Relaxed point defects in LiInO2 (R-3m)

Each is one defect in a periodic cell, named by the atoms that it adds and removes. Nearby atoms may have rearranged, and its site needn't be the most stable one. Unless it was free, the lattice is the bulk crystal's, which may come from another functional.

In in place of one Li atom (In19Li17O36, charge +2), relaxed in r2SCAN:
72
Lattice="-9.5275 0 0 -4.7638 8.2511 0 -3.1758 3.6671 -9.9757" pbc="T T T"
Li -9.388 3.669 -9.974
Li -11.066 6.543 -9.971
Li -12.702 9.173 -9.971
O -11.176 4.545 -8.673
O -4.709 4.546 -8.686
O -7.942 4.576 -8.7
O -12.706 7.308 -8.657
O -9.532 7.331 -8.701
O -6.349 7.331 -8.698
O -14.312 10.087 -8.657
O -11.104 10.086 -8.67
O -7.94 10.149 -8.688
In -9.516 5.505 -7.487
In -6.364 5.504 -7.493
In -7.94 8.236 -7.495
In -14.286 8.251 -7.466
In -11.12 8.251 -7.478
In -12.704 10.992 -7.479
In -11.092 2.732 -7.375
In -4.793 2.73 -7.402
In -12.705 5.524 -7.375
O -9.51 3.692 -6.278
O -6.359 3.69 -6.283
O -3.186 3.658 -6.257
O -11.084 6.416 -6.277
O -7.938 6.417 -6.298
O -4.796 6.409 -6.275
O -9.509 9.146 -6.282
O -6.373 9.139 -6.276
O -12.695 9.17 -6.264
Li -9.473 1.851 -4.984
Li -7.951 4.598 -4.991
Li -4.81 4.55 -4.997
Li -9.52 7.319 -4.992
Li -6.4 7.309 -5.038
Li -12.663 7.367 -4.985
Li -11.114 10.083 -4.991
Li -7.993 10.066 -4.995
Li -11.071 4.611 -4.943
O -4.773 2.745 -3.717
O -11.093 2.777 -3.704
O -7.958 2.77 -3.698
O -12.67 5.508 -3.706
O -9.529 5.5 -3.685
O -6.383 5.5 -3.704
O -11.107 8.226 -3.699
O -7.955 8.225 -3.703
O -14.28 8.258 -3.722
In -4.761 6.391 -2.604
In -12.673 9.185 -2.578
In -6.373 9.184 -2.605
In -4.762 0.924 -2.503
In -9.527 3.682 -2.487
In -6.347 3.664 -2.503
In -3.182 3.666 -2.516
In -11.102 6.413 -2.489
In -7.951 6.411 -2.495
O -9.523 1.77 -1.291
O -6.361 1.827 -1.311
O -3.154 1.829 -1.324
O -11.118 4.586 -1.283
O -7.935 4.585 -1.28
O -4.761 4.606 -1.325
O -9.524 7.341 -1.281
O -12.757 7.368 -1.292
O -6.291 7.372 -1.309
Li -3.323 0.005 -0.009
Li -4.773 2.753 -0.012
Li -1.673 2.879 -0.004
Li -12.622 5.382 -0.003
Li -6.427 5.365 -0.007
In -4.764 8.25 -0.003

In in place of one Li atom (In19Li17O36, charge +1, atomic moments summing to 0.8 μB), loosely relaxed in r2SCAN:
72
Lattice="-9.5275 0 0 -4.7638 8.2511 0 -3.1758 3.6671 -9.9757" pbc="T T T"
Li -9.392 3.67 -9.972
Li -11.064 6.541 -9.971
Li -12.703 9.172 -9.971
O -11.153 4.559 -8.657
O -7.94 4.575 -8.7
O -4.733 4.564 -8.669
O -12.705 7.315 -8.664
O -9.532 7.335 -8.699
O -6.346 7.335 -8.7
O -14.306 10.085 -8.663
O -11.11 10.084 -8.676
O -7.938 10.119 -8.667
In -9.522 5.501 -7.475
In -6.358 5.501 -7.482
In -14.286 8.249 -7.462
In -11.121 8.249 -7.472
In -7.939 8.243 -7.482
In -12.704 10.995 -7.473
In -11.089 2.731 -7.37
In -4.795 2.731 -7.402
In -12.706 5.53 -7.371
O -9.505 3.681 -6.261
O -6.364 3.679 -6.271
O -3.187 3.659 -6.254
O -11.091 6.426 -6.26
O -7.938 6.417 -6.291
O -4.792 6.42 -6.265
O -9.523 9.148 -6.271
O -6.361 9.138 -6.265
O -12.697 9.17 -6.266
Li -9.468 1.847 -4.981
Li -4.81 4.545 -4.999
Li -7.944 4.586 -4.991
Li -9.526 7.33 -4.991
Li -6.393 7.313 -5.034
Li -12.664 7.372 -4.983
Li -11.114 10.083 -4.99
Li -7.998 10.069 -4.998
Li -11.078 4.607 -4.948
O -4.771 2.745 -3.715
O -11.106 2.779 -3.715
O -7.945 2.769 -3.711
O -12.674 5.497 -3.716
O -9.529 5.5 -3.692
O -6.378 5.489 -3.721
O -11.103 8.237 -3.711
O -7.962 8.235 -3.72
O -14.279 8.257 -3.725
In -4.762 6.383 -2.609
In -12.669 9.188 -2.58
In -6.378 9.185 -2.61
In -9.525 3.678 -2.5
In -6.349 3.666 -2.508
In -3.183 3.667 -2.52
In -11.105 6.416 -2.5
In -7.947 6.414 -2.507
In -9.527 9.171 -2.508
O -9.526 1.8 -1.314
O -6.356 1.831 -1.303
O -3.161 1.831 -1.318
O -11.121 4.582 -1.283
O -7.935 4.583 -1.28
O -4.763 4.598 -1.317
O -9.526 7.341 -1.28
O -12.733 7.352 -1.313
O -6.314 7.357 -1.326
Li -3.317 0.003 -0.009
Li -4.771 2.753 -0.01
Li -1.669 2.872 -0.006
Li -12.627 5.385 -0.002
Li -6.424 5.371 -0.007
In -4.765 8.25 -0.003
